Relaxed structures from a DFT study of CO adsorbed on Rh(111) precovered with 4.0 C per nm²

They can include metastable forms and reference structures, such as a clean host or a free molecule. Learned potentials proposed many of the starting structures, and made any amorphous part.

A slab (C5ORh64), relaxed in rev-vdW-DF2 with the first 32 atoms held:
70
Lattice="10.7803 0 0 -5.3901 9.336 0 0 0 22.5" pbc="T T F"
Rh 0 1.556 6
Rh 2.695 1.556 6
Rh 5.39 1.556 6
Rh 8.085 1.556 6
Rh -1.347 3.89 6
Rh 1.347 3.89 6
Rh 4.043 3.89 6
Rh 6.738 3.89 6
Rh -2.695 6.224 6
Rh 0 6.224 6
Rh 2.695 6.224 6
Rh 5.39 6.224 6
Rh -4.043 8.558 6
Rh -1.348 8.558 6
Rh 1.348 8.558 6
Rh 4.043 8.558 6
Rh 1.347 0.778 8.2
Rh 4.043 0.778 8.2
Rh 6.738 0.778 8.2
Rh 9.433 0.778 8.2
Rh 0 3.112 8.2
Rh 2.695 3.112 8.2
Rh 5.39 3.112 8.2
Rh 8.085 3.112 8.2
Rh -1.347 5.446 8.2
Rh 1.347 5.446 8.2
Rh 4.043 5.446 8.2
Rh 6.738 5.446 8.2
Rh -2.695 7.78 8.2
Rh 0 7.78 8.2
Rh 2.695 7.78 8.2
Rh 5.39 7.78 8.2
Rh -1.347 7.008 10.348
Rh 4.032 7.008 10.348
Rh 1.343 2.348 10.38
Rh 4.043 2.333 10.352
Rh 6.733 2.341 10.382
Rh 9.424 2.333 10.354
Rh -2.689 4.667 10.367
Rh 0 4.669 10.371
Rh 2.699 4.672 10.371
Rh 5.389 4.665 10.366
Rh -4.047 7.015 10.376
Rh 1.343 7.029 10.401
Rh -2.686 9.335 10.368
Rh -0.002 9.332 10.383
Rh 2.7 9.334 10.383
Rh 5.385 9.332 10.369
Rh 1.343 3.924 12.533
Rh 6.733 3.927 12.529
Rh -4.047 8.595 12.528
Rh 0.046 1.526 12.616
Rh 2.634 1.53 12.617
Rh 5.421 1.541 12.619
Rh 8.035 1.541 12.615
Rh -1.351 3.936 12.605
Rh 4.039 3.933 12.6
Rh -2.76 6.194 12.608
Rh 0.039 6.189 12.609
Rh 2.642 6.187 12.617
Rh 5.437 6.191 12.609
Rh -1.367 8.596 12.602
Rh 4.056 8.592 12.602
Rh 1.345 8.592 12.729
C -1.348 2.345 13.604
C 4.027 2.346 13.61
C -1.369 6.995 13.599
C 4.048 6.994 13.605
C 1.338 8.721 14.565
O 1.335 8.788 15.714

A slab (C5ORh64), relaxed in rev-vdW-DF2 with the first 32 atoms held:
70
Lattice="10.7803 0 0 -5.3901 9.336 0 0 0 22.5" pbc="T T F"
Rh 0 1.556 6
Rh 2.695 1.556 6
Rh 5.39 1.556 6
Rh 8.085 1.556 6
Rh -1.347 3.89 6
Rh 1.347 3.89 6
Rh 4.043 3.89 6
Rh 6.738 3.89 6
Rh -2.695 6.224 6
Rh 0 6.224 6
Rh 2.695 6.224 6
Rh 5.39 6.224 6
Rh -4.043 8.558 6
Rh -1.348 8.558 6
Rh 1.348 8.558 6
Rh 4.043 8.558 6
Rh 1.347 0.778 8.2
Rh 4.043 0.778 8.2
Rh 6.738 0.778 8.2
Rh 9.433 0.778 8.2
Rh 0 3.112 8.2
Rh 2.695 3.112 8.2
Rh 5.39 3.112 8.2
Rh 8.085 3.112 8.2
Rh -1.347 5.446 8.2
Rh 1.347 5.446 8.2
Rh 4.043 5.446 8.2
Rh 6.738 5.446 8.2
Rh -2.695 7.78 8.2
Rh 0 7.78 8.2
Rh 2.695 7.78 8.2
Rh 5.39 7.78 8.2
Rh 4.042 2.337 10.345
Rh 6.735 7.001 10.345
Rh 5.389 0.008 10.372
Rh 8.081 0.009 10.351
Rh 10.772 0.003 10.368
Rh -1.342 2.331 10.4
Rh 1.341 2.34 10.368
Rh 6.735 2.337 10.384
Rh -0.01 4.667 10.351
Rh 2.689 4.667 10.373
Rh 5.4 4.662 10.376
Rh 8.081 4.668 10.384
Rh -1.355 6.998 10.371
Rh 1.36 6.995 10.381
Rh 4.041 7.008 10.373
Rh -2.683 9.329 10.381
Rh 0.044 1.531 12.539
Rh 2.717 6.211 12.543
Rh -1.326 8.545 12.538
Rh 2.639 1.53 12.618
Rh 5.392 1.53 12.595
Rh 1.374 3.871 12.597
Rh 6.746 3.885 12.623
Rh 4.037 3.952 12.608
Rh -2.672 6.235 12.595
Rh 5.334 6.198 12.608
Rh -0.004 6.285 12.611
Rh 1.292 8.531 12.611
Rh 4.073 8.544 12.597
Rh -4.048 8.62 12.617
Rh 8.088 1.59 12.703
Rh -1.375 3.871 12.703
C 4.037 2.34 13.61
C 0.067 4.709 13.641
C 6.73 7.004 13.611
C 2.693 9.258 13.64
C 7.931 3.204 14.117
O 7.908 3.216 15.296

A slab (C5ORh64), relaxed in rev-vdW-DF2 with the first 32 atoms held:
70
Lattice="10.7803 0 0 -5.3901 9.336 0 0 0 22.5" pbc="T T F"
Rh 0 1.556 6
Rh 2.695 1.556 6
Rh 5.39 1.556 6
Rh 8.085 1.556 6
Rh -1.347 3.89 6
Rh 1.347 3.89 6
Rh 4.043 3.89 6
Rh 6.738 3.89 6
Rh -2.695 6.224 6
Rh 0 6.224 6
Rh 2.695 6.224 6
Rh 5.39 6.224 6
Rh -4.043 8.558 6
Rh -1.348 8.558 6
Rh 1.348 8.558 6
Rh 4.043 8.558 6
Rh 1.347 0.778 8.2
Rh 4.043 0.778 8.2
Rh 6.738 0.778 8.2
Rh 9.433 0.778 8.2
Rh 0 3.112 8.2
Rh 2.695 3.112 8.2
Rh 5.39 3.112 8.2
Rh 8.085 3.112 8.2
Rh -1.347 5.446 8.2
Rh 1.347 5.446 8.2
Rh 4.043 5.446 8.2
Rh 6.738 5.446 8.2
Rh -2.695 7.78 8.2
Rh 0 7.78 8.2
Rh 2.695 7.78 8.2
Rh 5.39 7.78 8.2
Rh 2.694 4.672 10.349
Rh -0.005 0.008 10.369
Rh 5.383 0.001 10.405
Rh 8.073 0.001 10.351
Rh 1.353 2.333 10.369
Rh 4.045 2.331 10.366
Rh 6.725 2.339 10.377
Rh 9.426 2.33 10.36
Rh -0.007 4.682 10.375
Rh 5.39 4.679 10.387
Rh 8.084 4.665 10.377
Rh -4.027 7.008 10.37
Rh -1.35 7.013 10.357
Rh 1.351 7.006 10.379
Rh 4.045 6.992 10.379
Rh -2.692 9.334 10.358
Rh -0.023 1.589 12.524
Rh 5.381 1.586 12.525
Rh -1.352 3.847 12.537
Rh 2.681 1.629 12.593
Rh 8.076 1.628 12.603
Rh 1.269 3.858 12.612
Rh 4.1 3.867 12.61
Rh -2.748 6.165 12.595
Rh 0.035 6.194 12.599
Rh 5.411 6.25 12.555
Rh 2.705 6.251 12.61
Rh -4.125 8.548 12.601
Rh 1.314 8.549 12.612
Rh 4.082 8.525 12.611
Rh -1.351 8.577 12.734
Rh 6.728 3.89 12.76
C 8.091 0.028 13.6
C 2.542 0.111 13.644
C 2.687 4.642 13.595
C -1.354 6.849 13.644
C 6.736 3.908 14.597
O 6.739 3.917 15.75

A slab (C5ORh64), relaxed in rev-vdW-DF2 with the first 32 atoms held:
70
Lattice="10.7803 0 0 -5.3901 9.336 0 0 0 22.5" pbc="T T F"
Rh 0 1.556 6
Rh 2.695 1.556 6
Rh 5.39 1.556 6
Rh 8.085 1.556 6
Rh -1.347 3.89 6
Rh 1.347 3.89 6
Rh 4.043 3.89 6
Rh 6.738 3.89 6
Rh -2.695 6.224 6
Rh 0 6.224 6
Rh 2.695 6.224 6
Rh 5.39 6.224 6
Rh -4.043 8.558 6
Rh -1.348 8.558 6
Rh 1.348 8.558 6
Rh 4.043 8.558 6
Rh 1.347 0.778 8.2
Rh 4.043 0.778 8.2
Rh 6.738 0.778 8.2
Rh 9.433 0.778 8.2
Rh 0 3.112 8.2
Rh 2.695 3.112 8.2
Rh 5.39 3.112 8.2
Rh 8.085 3.112 8.2
Rh -1.347 5.446 8.2
Rh 1.347 5.446 8.2
Rh 4.043 5.446 8.2
Rh 6.738 5.446 8.2
Rh -2.695 7.78 8.2
Rh 0 7.78 8.2
Rh 2.695 7.78 8.2
Rh 5.39 7.78 8.2
Rh 6.735 2.33 10.347
Rh 8.078 4.665 10.346
Rh 5.391 0.001 10.383
Rh 1.337 2.326 10.376
Rh 4.045 2.329 10.367
Rh 9.429 2.332 10.373
Rh -0.004 4.67 10.372
Rh 2.706 4.67 10.354
Rh 5.378 4.667 10.377
Rh -4.037 7.007 10.373
Rh -1.349 7.01 10.38
Rh 1.354 7.006 10.359
Rh 4.038 7.011 10.352
Rh -5.38 9.326 10.371
Rh -2.693 9.334 10.358
Rh 2.692 9.333 10.372
Rh 3.982 3.885 12.519
Rh -2.723 6.163 12.53
Rh 8.112 1.531 12.609
Rh -0.046 1.578 12.612
Rh 2.682 1.634 12.611
Rh 5.339 1.583 12.594
Rh -1.34 3.928 12.61
Rh 1.343 3.903 12.621
Rh 6.738 3.959 12.594
Rh 2.642 6.174 12.593
Rh 5.436 6.2 12.608
Rh -4.091 8.541 12.6
Rh 4.033 8.627 12.61
Rh -0.034 6.189 12.665
Rh 1.354 8.573 12.655
Rh -1.355 8.552 12.761
C 6.721 2.352 13.597
C 4.02 6.99 13.582
C 2.569 0.081 13.655
C 0.111 7.72 13.744
C -0.019 3.14 14.013
O -0.021 3.126 15.197

A slab (C5ORh64), relaxed in rev-vdW-DF2 with the first 32 atoms held:
70
Lattice="10.7803 0 0 -5.3901 9.336 0 0 0 22.5" pbc="T T F"
Rh 0 1.556 6
Rh 2.695 1.556 6
Rh 5.39 1.556 6
Rh 8.085 1.556 6
Rh -1.347 3.89 6
Rh 1.347 3.89 6
Rh 4.043 3.89 6
Rh 6.738 3.89 6
Rh -2.695 6.224 6
Rh 0 6.224 6
Rh 2.695 6.224 6
Rh 5.39 6.224 6
Rh -4.043 8.558 6
Rh -1.348 8.558 6
Rh 1.348 8.558 6
Rh 4.043 8.558 6
Rh 1.347 0.778 8.2
Rh 4.043 0.778 8.2
Rh 6.738 0.778 8.2
Rh 9.433 0.778 8.2
Rh 0 3.112 8.2
Rh 2.695 3.112 8.2
Rh 5.39 3.112 8.2
Rh 8.085 3.112 8.2
Rh -1.347 5.446 8.2
Rh 1.347 5.446 8.2
Rh 4.043 5.446 8.2
Rh 6.738 5.446 8.2
Rh -2.695 7.78 8.2
Rh 0 7.78 8.2
Rh 2.695 7.78 8.2
Rh 5.39 7.78 8.2
Rh 1.346 2.334 10.349
Rh 6.727 7.005 10.348
Rh 0.004 0.001 10.375
Rh -1.341 2.334 10.371
Rh 4.039 2.34 10.373
Rh 6.73 2.332 10.371
Rh -2.696 4.674 10.353
Rh 0.003 4.666 10.369
Rh 2.684 4.664 10.36
Rh 5.39 4.674 10.377
Rh -1.35 7.016 10.38
Rh 1.352 7.01 10.364
Rh 4.029 7.016 10.387
Rh -2.694 9.329 10.37
Rh 0.013 9.324 10.377
Rh 2.69 9.332 10.356
Rh -1.405 3.92 12.543
Rh -1.337 8.601 12.535
Rh 2.748 1.514 12.61
Rh -0.043 1.55 12.605
Rh 5.35 1.566 12.611
Rh 8.092 1.66 12.595
Rh 1.344 3.934 12.594
Rh 4.066 3.91 12.613
Rh 6.736 3.877 12.62
Rh -2.668 6.189 12.603
Rh -0.088 6.174 12.598
Rh 2.734 6.16 12.606
Rh 5.341 6.206 12.63
Rh -4.028 8.589 12.606
Rh 4.081 8.561 12.598
Rh 1.324 8.572 12.727
C 8.192 0.122 13.633
C 1.357 2.335 13.586
C 1.309 6.853 13.627
C -4.043 7.004 13.623
C 5.418 3.1 14.02
O 5.397 3.11 15.204
